Relaxed structures from a DFT study of these cases:
- Ge on In's site with added H near the interface of amorphous HfO2 on amorphous In2O3
- Ge on In's site near the interface of amorphous HfO2 on amorphous In2O3

They can include metastable forms and reference structures, such as a clean host or a free molecule. Learned potentials proposed many of the starting structures, and made any amorphous part.

A periodic cell (GeHHf40In51O158, charge +4), relaxed in r2SCAN:
251
Lattice="11 0 0 0 11 0 0 0 26.2338" pbc="T T T"
O 10.894 9.521 0.016
Hf 5.391 5.476 0.169
O 9.527 7.224 0.32
Hf 7.74 8.223 0.282
O 5.838 9.497 0.273
O 10.941 4.586 0.408
O 1.109 0.868 0.533
In 9.807 0.242 0.622
O 3.788 6.519 0.605
O 7.723 0.909 0.737
In 1.702 5.747 0.74
O 2.732 3.722 0.971
O 2.792 9.719 1.128
In 0.775 2.906 1.321
In 5.76 0.377 1.411
In 4.336 8.36 1.411
O 3.823 1.318 1.596
O 8.689 9.472 1.721
O 9.932 2.002 1.848
O 6.657 7.503 1.928
In 10.668 8.442 1.944
In 7.964 2.859 1.986
O 5.599 4.717 1.987
O 1.418 7.364 2.174
In 2.166 0.208 2.443
O 6.137 2.09 2.654
In 4.247 3.137 2.655
O 1.024 4.852 2.85
O 8.284 4.662 3.1
O 0.221 10.285 3.102
O 1.393 2.02 3.24
O 5.684 10.22 3.284
In 6.564 5.94 3.388
O 4.247 7.575 3.389
In 7.462 9.037 3.382
In 10.163 5.436 3.593
O 9.816 7.539 3.726
In 2.406 6.521 3.778
In 10.359 1.445 3.86
O 8.318 1.896 4.074
O 3.539 4.554 4.135
O 2.724 10.617 4.493
In 6.403 0.935 4.566
O 4.393 2.014 4.635
In 1.617 3.659 4.579
O 10.461 3.5 4.759
O 7.045 7.492 4.756
In 4.262 9.106 4.833
In 0.848 9.668 5.039
O 7.868 10.263 5.08
O 6.434 4.896 5.291
O 2.274 8.114 5.318
In 8.311 3.601 5.362
O 1.308 5.646 5.506
O 10.786 0.552 5.685
O 9.186 5.571 5.689
In 8.957 7.624 5.726
In 4.798 3.697 5.795
In 3.269 0.924 6.11
O 6.787 2.348 6.219
O 5.143 10.739 6.178
O 1.943 2.648 6.389
O 10.409 8.966 6.487
O 4.695 7.965 6.64
In 9.069 10.685 6.661
In 6.138 6.38 6.792
In 10.8 4.965 6.891
In 2.657 6.723 6.932
O 4.263 5.252 7.169
O 9.736 3.168 7.442
O 7.496 7.989 7.41
In 0.413 1.712 7.461
O 4.278 2.356 7.526
O 1.977 10.952 7.581
In 5.855 9.437 7.723
In 6.115 1.474 7.963
O 1.587 5.037 8.086
O 10.257 6.563 8.175
O 10.285 0.188 8.338
O 7.516 10.832 8.262
In 3.024 3.678 8.509
O 7.278 5.384 8.537
In 0.518 9.275 8.483
O 1.912 7.721 8.61
H 4.257 7.799 9.039
In 8.498 7.136 9.061
O 4.825 10.988 9.069
O 1.52 2.278 9.341
In 8.739 3.587 9.28
O 5.198 7.932 9.277
In 2.664 0.461 9.546
O 6.813 2.644 9.504
O 9.712 8.926 9.632
In 0.777 6.09 9.672
In 8.97 10.969 9.942
O 4.061 4.436 10.135
O 10.355 4.547 10.116
In 6.055 4.593 10.06
O 1.387 10.049 10.358
O 9.408 1.93 10.642
In 5.398 0.513 10.998
O 7.941 7.39 11.041
In 0.345 2.939 11.086
Ge 5.182 7.901 11.095
O 3.524 1.209 11.341
O 3.466 7.506 11.291
O 7.661 4.388 11.404
O 0.502 7.176 11.419
O 1.642 4.743 11.511
O 5.651 6.277 11.622
O 5.809 9.451 11.577
In 9.718 8.291 11.728
In 1.891 8.747 11.866
In 3.587 5.379 12.004
O 8.959 10.261 11.952
O 6.894 1.001 12.194
In 8.243 2.654 12.403
O 0.904 1.587 12.747
In 7.599 6.067 12.675
O 10.191 3.706 12.895
In 0.149 5.542 12.888
In 2.968 2.275 13.096
O 4.454 3.731 13.087
O 0.227 9.077 13.245
In 7.246 10.232 13.279
O 9.455 6.882 13.361
In 10.366 10.935 13.418
O 3.145 9.16 13.497
O 6.108 8.475 13.857
O 9.223 1.556 13.982
O 3.712 6.193 14.037
O 7.124 3.235 14.168
O 1.616 3.878 14.176
O 6.629 5.85 14.492
O 3.687 0.981 14.575
Hf 0.092 2.643 14.578
O 8.865 9.42 14.616
Hf 5.427 4.144 14.833
O 0.697 6.354 14.756
Hf 4.216 8.058 14.769
In 2.216 10.477 14.85
O 6.907 0.283 15.116
Hf 10.429 7.975 15.142
O 0.476 0.551 15.163
O 6.278 8.399 15.343
Hf 2.369 5.418 15.512
Hf 7.957 2.119 15.661
O 9.63 3.551 15.667
O 1.202 8.823 15.706
O 3.584 3.809 15.893
O 3.832 9.688 16.117
Hf 4.923 0.621 16.232
O 9.137 6.393 16.174
O 5.894 2.527 16.289
Hf 7.149 6.681 16.381
O 3.326 7.113 16.362
Hf 8.104 10.009 16.513
O 9.192 0.728 16.609
O 0.909 2.491 16.579
O 5.705 5.247 16.678
O 9.855 8.929 16.929
Hf 9.372 4.67 17.316
Hf 0.126 0.845 17.436
O 1.76 5.024 17.38
Hf 2.281 8.519 17.433
O 8.035 3.151 17.521
O 7.217 8.35 17.463
O 6.299 10.805 17.475
O 3.573 1.094 17.59
Hf 2.579 3.098 17.67
O 1.34 10.314 17.973
Hf 6.261 3.939 18.058
O 0.75 7.412 18.127
O 7.642 5.587 18.218
O 4.419 3.356 18.551
O 10.619 4.437 18.787
O 8.521 10.147 18.781
O 1.486 1.659 18.948
O 10.051 1.544 19.028
Hf 10.154 8.592 18.98
Hf 6.527 9.641 19.103
O 3.18 9.017 19.222
Hf 2.91 0.119 19.431
Hf 1.246 5.784 19.383
O 5.806 7.84 19.518
O 2.142 3.86 19.631
O 3.173 6.246 19.611
O 8.966 7.289 19.813
O 4.96 10.733 19.874
O 6.116 4.477 20.089
Hf 0.22 2.914 20.153
Hf 7.111 6.407 20.279
Hf 8.929 0.531 20.413
O 10.526 9.972 20.37
Hf 4.095 3.63 20.524
O 7.203 1.775 20.557
O 0.424 7.485 20.604
Hf 4.024 7.625 20.615
O 3.642 1.667 20.798
O 7.191 10.208 21.019
O 0.31 4.923 21.167
O 1.959 10.694 21.23
O 9.572 2.452 21.325
O 8.46 5.119 21.256
Hf 5.638 0.748 21.533
O 5.467 6.616 21.64
Hf 7.481 3.456 21.81
Hf 0.861 9.094 21.835
Hf 9.875 6.536 21.873
O 1.085 2.448 21.982
O 3.203 4.699 21.952
O 7.816 7.548 22.001
O 5.386 2.832 22.123
O 2.737 7.979 22.122
O 9.268 0.122 22.372
O 9.999 8.521 22.683
O 4.262 10.875 22.707
Hf 2.494 1.051 22.818
Hf 8.027 9.544 22.895
Hf 1.314 4.432 23.016
O 6.51 4.746 23.211
O 0.532 6.416 23.247
Hf 10.232 1.743 23.274
O 6.767 0.289 23.476
O 8.221 2.74 23.488
Hf 6.611 6.743 23.498
Hf 4.455 4.375 23.563
O 6.175 8.779 23.657
O 0.815 0.525 23.768
O 2.994 2.808 23.795
O 9.056 6.286 23.923
O 1.166 8.977 23.892
O 10.754 3.62 23.991
Hf 2.648 7.28 24.117
O 4.677 6.344 24.199
O 2.529 5.218 24.436
Hf 5.043 10.282 24.528
Hf 10.454 7.866 24.741
O 3.152 0.419 24.834
O 8.577 9.037 24.823
O 9.357 1.092 25.004
O 3.546 8.893 24.968
Hf 7.427 1.759 25.084
In 9.391 4.693 25.278
O 4.978 3.798 25.45
O 5.495 1.093 25.568
O 6.872 6.592 25.608
O 1.254 7.299 25.641
Hf 1.794 10.112 25.576
In 3.534 2.222 25.864
O 7.856 3.556 26.145

A periodic cell (GeHHf40In51O158, charge +4), relaxed in r2SCAN:
251
Lattice="11 0 0 0 11 0 0 0 26.2338" pbc="T T T"
O 10.906 9.519 0.025
Hf 5.373 5.488 0.162
O 9.529 7.224 0.329
Hf 7.746 8.224 0.289
O 5.84 9.509 0.274
O 1.125 0.871 0.531
O 10.934 4.596 0.462
In 9.809 0.238 0.627
O 3.779 6.544 0.597
O 7.728 0.907 0.739
In 1.703 5.765 0.798
O 2.735 3.738 0.977
O 2.813 9.74 1.131
In 0.79 2.894 1.314
In 5.757 0.388 1.409
In 4.343 8.368 1.442
O 3.826 1.337 1.601
O 8.697 9.475 1.724
O 9.948 1.996 1.846
O 6.632 7.536 1.925
In 7.982 2.871 1.983
O 5.583 4.741 1.986
In 10.686 8.465 1.963
O 1.449 7.412 2.195
In 2.179 0.221 2.457
O 6.143 2.108 2.634
In 4.253 3.153 2.674
O 1.062 4.91 2.89
O 8.279 4.696 3.073
O 0.24 10.309 3.124
O 1.41 2.046 3.244
O 5.665 10.246 3.304
In 6.553 5.967 3.38
O 4.25 7.594 3.423
In 7.455 9.075 3.385
In 10.162 5.442 3.56
O 9.843 7.546 3.721
In 2.4 6.565 3.835
In 10.368 1.462 3.874
O 8.332 1.963 4.047
O 3.561 4.573 4.165
In 6.424 0.989 4.548
O 2.744 10.656 4.517
In 1.633 3.682 4.6
O 4.426 2.043 4.653
O 10.484 3.516 4.75
O 7.064 7.517 4.734
In 4.273 9.147 4.857
O 7.889 10.36 5.019
In 0.862 9.705 5.075
O 6.443 4.951 5.301
In 8.331 3.644 5.36
O 2.279 8.154 5.357
O 1.389 5.659 5.582
O 10.776 0.572 5.708
O 9.238 5.58 5.655
In 8.989 7.623 5.713
In 4.812 3.759 5.818
In 3.278 0.963 6.135
O 6.83 2.39 6.205
O 5.162 10.792 6.288
O 1.93 2.668 6.418
O 10.406 8.987 6.494
O 4.684 8.017 6.647
In 9.043 10.673 6.665
In 6.156 6.476 6.769
In 10.836 4.994 6.897
In 2.723 6.798 7.019
O 4.33 5.301 7.287
O 7.552 8.061 7.321
In 0.416 1.71 7.497
O 4.301 2.423 7.483
O 9.773 3.211 7.486
O 1.993 10.973 7.618
In 6.113 1.44 7.875
In 5.782 9.457 7.87
O 1.625 5.058 8.156
O 10.151 6.508 8.213
O 7.515 10.836 8.257
O 10.253 0.205 8.359
In 3.014 3.651 8.532
O 7.367 5.41 8.47
In 0.494 9.362 8.505
O 1.761 7.745 8.592
In 8.413 7.268 9.06
O 4.874 0.234 9.231
In 8.765 3.666 9.309
O 5.674 7.891 9.262
O 1.543 2.241 9.365
O 6.739 2.704 9.45
In 2.748 0.423 9.616
In 0.7 6.13 9.653
O 9.689 8.966 9.683
In 6.068 4.781 9.913
In 8.895 0.008 9.953
O 10.383 4.551 10.23
O 4.24 3.933 10.26
O 1.42 10.046 10.386
O 9.384 1.964 10.626
In 5.316 1.764 10.842
Ge 5.05 7.787 10.852
In 0.373 2.886 11.097
O 3.357 7.335 11.092
O 7.923 7.401 11.085
O 7.614 4.395 11.367
O 0.444 7.142 11.436
O 3.449 1.261 11.457
O 1.683 4.673 11.547
O 5.573 6.211 11.535
O 5.348 9.362 11.671
In 9.678 8.307 11.77
In 1.879 8.656 11.814
O 6.825 1.135 12.048
In 3.615 5.255 11.998
O 8.85 10.278 11.972
H 4.588 9.498 12.287
In 8.273 2.7 12.418
In 7.557 6.072 12.664
O 0.825 1.544 12.781
O 10.182 3.686 12.932
In 0.124 5.513 12.851
O 4.493 3.617 13.094
In 2.882 2.263 13.203
O 0.255 9.082 13.221
In 7.095 10.398 13.169
O 9.432 6.864 13.383
O 3.224 9.057 13.419
In 10.285 10.882 13.483
O 6.142 8.554 13.845
O 9.18 1.543 13.996
O 3.726 6.119 14.023
O 7.15 3.29 14.199
O 1.606 3.813 14.204
O 6.542 5.909 14.467
O 3.636 0.899 14.588
Hf 0.06 2.595 14.597
O 8.909 9.416 14.605
O 0.694 6.307 14.727
Hf 5.415 4.134 14.841
Hf 4.282 7.979 14.772
In 2.188 10.374 14.77
O 6.877 0.288 15.07
Hf 10.411 7.927 15.141
O 0.472 0.498 15.18
O 6.348 8.446 15.322
Hf 2.353 5.386 15.506
Hf 7.936 2.105 15.675
O 9.615 3.515 15.697
O 1.202 8.762 15.688
O 3.578 3.773 15.885
O 3.831 9.62 16.067
Hf 4.897 0.586 16.223
O 9.13 6.352 16.166
O 5.875 2.5 16.277
O 3.341 7.068 16.347
Hf 7.154 6.666 16.375
Hf 8.096 9.967 16.468
O 9.171 0.695 16.598
O 0.897 2.453 16.588
O 5.71 5.231 16.673
O 9.839 8.881 16.925
Hf 9.357 4.639 17.336
Hf 0.118 0.801 17.433
O 1.758 4.992 17.374
Hf 2.291 8.489 17.42
O 6.292 10.766 17.438
O 8.014 3.12 17.546
O 7.208 8.322 17.456
O 3.566 1.053 17.591
Hf 2.568 3.063 17.671
O 1.329 10.267 17.972
Hf 6.248 3.923 18.064
O 0.76 7.385 18.121
O 7.635 5.571 18.216
O 4.412 3.325 18.546
O 10.618 4.414 18.791
O 8.522 10.123 18.772
O 1.485 1.622 18.948
O 10.049 1.522 19.022
Hf 10.161 8.572 18.979
Hf 6.531 9.627 19.09
O 3.194 8.992 19.207
Hf 2.91 0.09 19.436
Hf 1.249 5.761 19.385
O 5.812 7.83 19.524
O 2.139 3.833 19.625
O 3.175 6.225 19.609
O 8.967 7.272 19.81
O 4.967 10.722 19.865
O 6.108 4.464 20.085
Hf 0.221 2.888 20.152
Hf 7.112 6.395 20.286
Hf 8.931 0.509 20.41
O 10.526 9.952 20.371
Hf 4.094 3.604 20.523
O 7.206 1.758 20.556
O 0.426 7.467 20.601
Hf 4.026 7.604 20.619
O 3.639 1.643 20.799
O 7.195 10.191 21.014
O 0.314 4.904 21.167
O 1.963 10.668 21.234
O 9.576 2.433 21.323
O 8.462 5.101 21.252
Hf 5.644 0.728 21.533
O 5.468 6.603 21.644
Hf 7.484 3.438 21.811
Hf 0.863 9.072 21.842
O 3.206 4.678 21.942
Hf 9.877 6.518 21.878
O 1.086 2.43 21.984
O 7.82 7.529 22.004
O 5.389 2.814 22.119
O 2.738 7.957 22.126
O 9.273 0.107 22.372
O 10.001 8.504 22.685
O 4.266 10.858 22.706
Hf 2.502 1.037 22.821
Hf 8.03 9.532 22.897
Hf 1.319 4.418 23.015
O 6.514 4.734 23.205
O 0.529 6.399 23.247
Hf 10.238 1.729 23.275
O 6.771 0.275 23.473
O 8.23 2.725 23.484
Hf 6.623 6.73 23.509
Hf 4.458 4.368 23.558
O 6.182 8.766 23.662
O 0.823 0.51 23.772
O 2.997 2.799 23.793
O 9.056 6.272 23.93
O 1.167 8.96 23.902
O 10.769 3.604 24.011
Hf 2.649 7.27 24.132
O 4.688 6.335 24.208
O 2.544 5.209 24.417
Hf 5.05 10.275 24.534
O 3.163 0.419 24.834
Hf 10.457 7.859 24.75
O 8.583 9.031 24.826
O 9.363 1.077 25.003
O 3.546 8.892 24.967
Hf 7.435 1.754 25.087
In 9.413 4.692 25.296
O 4.979 3.8 25.449
O 5.502 1.097 25.563
O 6.876 6.587 25.619
O 1.248 7.269 25.647
Hf 1.804 10.117 25.579
In 3.541 2.227 25.868
O 7.876 3.546 26.14

A periodic cell (GeHHf40In51O158, charge +4), relaxed in r2SCAN:
251
Lattice="11 0 0 0 11 0 0 0 26.2338" pbc="T T T"
O 10.893 9.514 0.023
Hf 5.416 5.499 0.195
O 9.519 7.21 0.311
Hf 7.729 8.214 0.264
O 5.838 9.513 0.261
O 1.098 0.856 0.542
O 10.929 4.593 0.459
In 9.81 0.239 0.624
O 3.796 6.523 0.592
O 7.724 0.901 0.741
In 1.718 5.743 0.746
O 2.72 3.719 0.972
O 2.808 9.721 1.131
In 0.776 2.892 1.33
In 5.744 0.383 1.402
In 4.343 8.351 1.44
O 3.809 1.322 1.596
O 8.679 9.434 1.717
O 6.563 7.463 1.845
O 9.928 1.995 1.859
In 10.685 8.422 1.937
In 7.958 2.858 1.995
O 5.586 4.699 2
O 1.456 7.37 2.167
In 2.164 0.195 2.457
O 6.13 2.078 2.655
In 4.239 3.124 2.668
O 1.057 4.859 2.879
O 8.257 4.672 3.097
O 0.217 10.271 3.105
O 1.392 2.008 3.249
In 7.417 9.075 3.341
O 5.635 10.218 3.271
In 6.514 5.945 3.397
O 4.239 7.548 3.419
In 10.159 5.389 3.557
O 9.911 7.495 3.721
In 2.384 6.517 3.811
In 10.348 1.437 3.874
O 8.308 1.927 4.076
O 3.559 4.525 4.158
O 2.714 10.601 4.508
In 6.397 0.94 4.568
In 1.631 3.641 4.598
O 7.068 7.52 4.649
O 4.402 1.985 4.659
O 10.473 3.487 4.749
In 4.249 9.085 4.858
In 0.832 9.648 5.046
O 7.866 10.314 5.021
O 6.432 4.934 5.337
In 8.305 3.61 5.372
O 2.259 8.107 5.359
O 1.37 5.62 5.556
In 8.954 7.593 5.646
O 10.753 0.524 5.695
O 9.21 5.547 5.676
In 4.815 3.681 5.813
In 3.264 0.896 6.132
O 6.776 2.352 6.237
O 5.131 10.694 6.223
O 1.93 2.614 6.406
O 10.395 8.932 6.493
O 4.67 7.909 6.644
In 9.029 10.626 6.658
In 10.818 4.961 6.885
In 6.108 6.354 6.904
In 2.694 6.728 6.993
O 4.261 5.199 7.227
O 7.55 7.966 7.264
O 9.748 3.156 7.434
In 0.395 1.669 7.464
O 4.268 2.322 7.54
O 1.955 10.921 7.605
In 5.778 9.376 7.799
In 6.098 1.431 7.967
O 1.575 5.018 8.126
O 10.221 6.515 8.211
O 10.256 0.138 8.342
O 7.492 10.798 8.269
In 3.011 3.648 8.514
In 0.481 9.251 8.495
O 7.305 5.354 8.586
O 1.861 7.685 8.668
In 8.44 7.177 8.986
O 4.79 10.972 9.111
In 8.728 3.572 9.247
O 5.733 7.841 9.228
O 1.496 2.249 9.349
O 6.812 2.627 9.498
In 2.636 0.431 9.578
In 0.708 6.037 9.699
O 9.639 8.876 9.662
In 8.933 10.969 9.936
H 3.099 7.527 10.042
In 6.039 4.555 10.083
O 4.054 4.379 10.161
O 10.301 4.515 10.163
O 1.325 10.033 10.38
O 9.389 1.918 10.642
Ge 5.962 7.891 10.93
In 5.379 0.507 11.029
O 3.364 7.493 10.992
In 0.333 2.916 11.089
O 7.769 7.451 11.068
O 3.505 1.218 11.362
O 7.625 4.4 11.443
O 0.43 7.155 11.435
O 1.619 4.733 11.505
O 5.917 9.497 11.624
O 5.605 6.324 11.7
In 9.675 8.294 11.753
In 3.572 5.458 11.939
In 1.873 8.709 11.866
O 8.95 10.274 11.948
O 6.849 1.068 12.24
In 8.248 2.658 12.407
O 0.899 1.585 12.755
In 7.533 5.968 12.8
O 10.174 3.695 12.91
In 0.127 5.526 12.892
In 2.973 2.331 13.09
O 4.434 3.822 13.125
O 0.196 9.053 13.247
O 9.37 6.86 13.317
In 7.253 10.292 13.298
O 3.155 9.192 13.433
In 10.376 10.94 13.407
O 3.469 6.34 13.901
O 6.127 8.538 13.915
O 9.214 1.549 13.988
O 7.175 3.335 14.204
O 1.599 3.887 14.172
O 6.422 5.931 14.539
O 3.687 1.021 14.569
Hf 0.092 2.636 14.585
O 8.87 9.445 14.614
Hf 4.224 8.059 14.697
O 0.592 6.321 14.792
In 2.224 10.492 14.811
Hf 5.412 4.113 14.888
O 6.909 0.312 15.133
Hf 10.412 7.999 15.149
O 0.475 0.541 15.159
O 6.306 8.457 15.395
Hf 2.328 5.45 15.487
Hf 7.966 2.127 15.671
O 9.647 3.551 15.683
O 1.208 8.817 15.677
O 3.564 3.85 15.888
O 9.05 6.393 16.145
O 3.824 9.692 16.061
Hf 4.914 0.609 16.227
O 5.895 2.514 16.294
O 3.362 7.112 16.322
Hf 7.089 6.698 16.434
Hf 8.092 10.01 16.518
O 9.192 0.729 16.614
O 0.927 2.483 16.571
O 5.7 5.209 16.733
O 9.848 8.922 16.928
Hf 9.359 4.689 17.311
Hf 0.131 0.849 17.44
O 1.749 5.043 17.366
Hf 2.297 8.521 17.402
O 8.044 3.154 17.527
O 7.23 8.357 17.508
O 6.286 10.797 17.479
O 3.571 1.094 17.583
Hf 2.575 3.119 17.668
O 1.34 10.311 17.96
Hf 6.273 3.916 18.104
O 0.759 7.428 18.111
O 7.635 5.588 18.251
O 4.417 3.345 18.559
O 10.613 4.452 18.776
O 8.525 10.163 18.783
O 1.49 1.669 18.946
O 10.056 1.555 19.03
Hf 10.163 8.605 18.986
Hf 6.529 9.655 19.119
O 3.195 9.027 19.19
Hf 2.912 0.127 19.428
Hf 1.241 5.801 19.374
O 5.805 7.853 19.522
O 2.137 3.877 19.623
O 3.167 6.261 19.601
O 8.974 7.3 19.819
O 4.957 10.743 19.887
O 6.105 4.481 20.111
Hf 0.217 2.93 20.151
Hf 7.112 6.418 20.285
Hf 8.932 0.545 20.417
O 10.528 9.987 20.373
Hf 4.087 3.634 20.533
O 7.199 1.791 20.551
O 0.429 7.503 20.591
Hf 4.018 7.64 20.606
O 3.634 1.675 20.803
O 7.196 10.225 21.026
O 0.304 4.936 21.161
O 1.964 10.699 21.226
O 9.571 2.465 21.327
O 8.456 5.129 21.258
Hf 5.639 0.759 21.546
O 5.458 6.629 21.63
Hf 7.476 3.468 21.818
Hf 0.863 9.104 21.84
Hf 9.877 6.544 21.871
O 1.085 2.464 21.98
O 3.201 4.71 21.955
O 7.813 7.559 22.001
O 5.382 2.834 22.131
O 2.737 7.998 22.116
O 9.268 0.136 22.376
O 9.999 8.53 22.679
O 4.26 10.889 22.713
Hf 2.494 1.061 22.819
Hf 8.03 9.556 22.899
Hf 1.313 4.444 23.015
O 6.501 4.757 23.205
O 0.557 6.436 23.227
Hf 10.233 1.759 23.278
O 6.768 0.3 23.482
O 8.22 2.749 23.493
Hf 6.589 6.758 23.483
Hf 4.45 4.388 23.576
O 6.174 8.794 23.655
O 0.812 0.535 23.76
O 2.997 2.816 23.797
O 9.091 6.288 23.915
O 1.162 8.987 23.898
O 10.76 3.636 24.007
Hf 2.642 7.285 24.113
O 4.663 6.366 24.18
O 2.526 5.221 24.441
Hf 5.04 10.291 24.536
Hf 10.456 7.87 24.738
O 3.147 0.43 24.842
O 8.579 9.042 24.822
O 9.363 1.101 25.009
O 3.54 8.904 24.96
Hf 7.433 1.767 25.091
In 9.398 4.717 25.305
O 4.976 3.83 25.466
O 5.493 1.116 25.567
O 6.891 6.581 25.568
O 1.247 7.29 25.64
Hf 1.8 10.115 25.585
In 3.541 2.238 25.865
O 7.862 3.562 26.154

A periodic cell (GeHHf40In51O158, charge +4), relaxed in r2SCAN:
251
Lattice="11 0 0 0 11 0 0 0 26.2338" pbc="T T T"
O 10.891 9.523 0.019
Hf 5.421 5.517 0.203
O 9.518 7.22 0.314
Hf 7.724 8.217 0.262
O 5.839 9.525 0.255
O 1.089 0.87 0.541
O 10.922 4.603 0.456
In 9.808 0.247 0.639
O 3.792 6.536 0.575
O 7.721 0.909 0.747
In 1.716 5.748 0.747
O 2.71 3.731 0.971
O 2.804 9.739 1.128
In 0.766 2.904 1.327
In 5.735 0.397 1.398
In 4.333 8.362 1.431
O 3.801 1.338 1.594
O 8.671 9.439 1.711
O 6.538 7.456 1.819
O 9.916 2.014 1.864
In 10.685 8.427 1.93
In 7.945 2.879 2.001
O 5.576 4.709 2.005
O 1.465 7.386 2.152
In 2.152 0.212 2.454
O 6.121 2.089 2.656
In 4.231 3.138 2.67
O 1.043 4.877 2.877
O 8.233 4.695 3.107
O 0.198 10.291 3.084
O 1.381 2.028 3.246
In 7.404 9.111 3.328
O 5.613 10.232 3.257
In 6.474 5.973 3.408
O 4.241 7.547 3.411
In 10.143 5.406 3.555
O 9.929 7.513 3.724
In 2.374 6.532 3.804
In 10.335 1.47 3.88
O 8.294 1.96 4.086
O 3.555 4.539 4.157
O 2.69 10.623 4.501
In 6.38 0.961 4.575
In 1.626 3.66 4.595
O 7.067 7.557 4.622
O 4.394 2.002 4.662
O 10.466 3.513 4.762
In 4.226 9.1 4.839
In 0.801 9.658 5.023
O 7.843 10.35 5.013
O 2.234 8.129 5.326
In 8.276 3.645 5.373
O 6.41 4.972 5.359
O 1.371 5.637 5.552
In 8.928 7.613 5.634
O 10.74 0.545 5.691
O 9.195 5.571 5.667
In 4.806 3.692 5.823
In 3.255 0.907 6.128
O 5.105 10.69 6.205
O 6.759 2.371 6.251
O 1.933 2.633 6.402
O 10.348 8.964 6.473
O 4.636 7.909 6.613
In 9.002 10.663 6.653
In 10.814 4.984 6.866
In 6.066 6.361 6.963
In 2.678 6.763 6.984
O 4.235 5.199 7.244
O 7.506 8.001 7.254
In 0.387 1.704 7.457
O 9.761 3.191 7.454
O 4.259 2.313 7.559
O 1.932 10.953 7.601
In 5.746 9.381 7.783
In 6.102 1.464 8.011
O 1.566 5.029 8.123
O 10.173 6.491 8.213
O 10.228 0.186 8.336
O 7.469 10.81 8.281
In 3.012 3.672 8.518
In 0.464 9.318 8.459
O 7.308 5.395 8.602
O 1.757 7.727 8.577
In 8.421 7.228 8.959
O 4.771 10.951 9.113
O 5.678 7.778 9.177
In 8.767 3.649 9.266
O 1.497 2.269 9.357
O 6.876 2.681 9.483
In 2.628 0.459 9.564
O 9.648 8.911 9.641
In 0.725 6.103 9.659
In 8.915 0.008 9.945
In 6.057 4.566 10.098
O 4.069 4.319 10.183
O 10.33 4.578 10.223
O 1.322 10.054 10.377
O 9.402 1.944 10.661
Ge 5.101 7.803 10.811
In 5.326 0.317 11.085
In 0.343 2.933 11.098
O 3.406 7.453 11.083
O 7.928 7.487 11.084
H 7.344 8.278 11.132
O 3.487 1.108 11.408
O 0.541 7.155 11.442
O 7.653 4.43 11.471
O 5.85 9.271 11.495
O 1.64 4.697 11.55
O 5.625 6.272 11.594
In 9.832 8.321 11.735
In 1.943 8.737 11.828
O 8.98 10.243 11.948
In 3.58 5.361 11.986
O 6.891 0.949 12.147
In 8.235 2.655 12.406
O 0.9 1.579 12.754
In 7.524 6.067 12.756
O 10.183 3.681 12.933
In 0.126 5.516 12.879
In 2.97 2.278 13.107
O 4.451 3.738 13.127
O 0.274 9.088 13.245
O 9.417 6.887 13.304
In 7.322 10.277 13.34
O 3.2 9.157 13.448
In 10.424 10.961 13.382
O 6.173 8.506 13.851
O 9.206 1.524 13.98
O 3.604 6.251 13.964
O 7.142 3.251 14.189
O 1.62 3.855 14.199
O 6.499 5.89 14.526
O 3.697 0.978 14.58
Hf 0.096 2.632 14.594
O 8.906 9.433 14.631
Hf 4.264 8.038 14.723
O 0.643 6.323 14.765
In 2.234 10.453 14.819
Hf 5.42 4.104 14.878
O 6.92 0.293 15.145
O 0.501 0.541 15.163
Hf 10.433 7.981 15.153
O 6.33 8.434 15.344
Hf 2.353 5.428 15.497
Hf 7.971 2.114 15.679
O 9.635 3.54 15.68
O 1.216 8.807 15.696
O 3.584 3.825 15.902
O 9.094 6.384 16.149
O 3.85 9.67 16.081
Hf 4.923 0.6 16.242
O 5.902 2.509 16.305
O 3.365 7.107 16.331
Hf 7.126 6.685 16.418
Hf 8.119 10.002 16.537
O 9.21 0.723 16.619
O 0.917 2.487 16.592
O 5.715 5.216 16.718
O 9.861 8.903 16.939
Hf 9.372 4.673 17.318
Hf 0.145 0.841 17.448
O 1.764 5.032 17.373
Hf 2.312 8.511 17.42
O 8.049 3.144 17.537
O 7.219 8.349 17.485
O 6.305 10.798 17.487
O 3.576 1.085 17.591
Hf 2.584 3.107 17.677
O 1.352 10.3 17.971
Hf 6.276 3.917 18.094
O 0.772 7.416 18.118
O 7.651 5.584 18.238
O 4.426 3.34 18.564
O 10.624 4.442 18.782
O 8.534 10.148 18.784
O 10.065 1.547 19.035
O 1.499 1.658 18.956
Hf 10.18 8.595 18.994
Hf 6.535 9.649 19.123
O 3.205 9.021 19.206
Hf 2.92 0.12 19.441
Hf 1.252 5.79 19.381
O 5.814 7.848 19.524
O 2.147 3.869 19.63
O 3.178 6.255 19.602
O 8.982 7.294 19.815
O 4.968 10.741 19.89
O 6.119 4.479 20.104
Hf 0.227 2.921 20.158
Hf 7.123 6.413 20.282
Hf 8.94 0.541 20.422
O 10.536 9.983 20.378
Hf 4.1 3.632 20.538
O 7.21 1.787 20.559
O 0.437 7.498 20.594
Hf 4.027 7.63 20.614
O 3.644 1.673 20.808
O 7.206 10.223 21.025
O 0.312 4.931 21.164
O 1.969 10.697 21.235
O 9.58 2.46 21.332
O 8.465 5.126 21.26
Hf 5.647 0.759 21.55
O 5.469 6.617 21.627
Hf 7.485 3.466 21.822
Hf 0.871 9.1 21.844
Hf 9.885 6.541 21.875
O 1.092 2.46 21.986
O 3.21 4.71 21.956
O 7.819 7.558 21.997
O 5.392 2.835 22.132
O 2.746 7.994 22.121
O 9.276 0.135 22.381
O 10.005 8.528 22.68
O 4.265 10.89 22.715
Hf 2.502 1.063 22.825
Hf 8.035 9.555 22.9
Hf 1.322 4.445 23.019
O 6.509 4.756 23.209
O 0.563 6.435 23.226
Hf 10.239 1.757 23.287
O 6.774 0.301 23.481
O 8.231 2.753 23.499
Hf 6.597 6.759 23.48
Hf 4.458 4.395 23.581
O 6.175 8.796 23.65
O 0.821 0.537 23.773
O 3.003 2.822 23.798
O 9.096 6.288 23.914
O 1.166 8.989 23.899
O 10.768 3.635 24.01
Hf 2.647 7.289 24.122
O 4.669 6.375 24.174
O 2.533 5.225 24.442
Hf 5.044 10.294 24.539
Hf 10.457 7.873 24.74
O 3.153 0.439 24.845
O 8.578 9.04 24.819
O 9.366 1.101 25.017
O 3.54 8.912 24.964
Hf 7.437 1.771 25.097
In 9.396 4.715 25.299
O 4.976 3.847 25.475
O 5.495 1.128 25.563
O 6.901 6.58 25.558
O 1.244 7.289 25.638
Hf 1.795 10.13 25.581
In 3.542 2.252 25.866
O 7.86 3.566 26.156
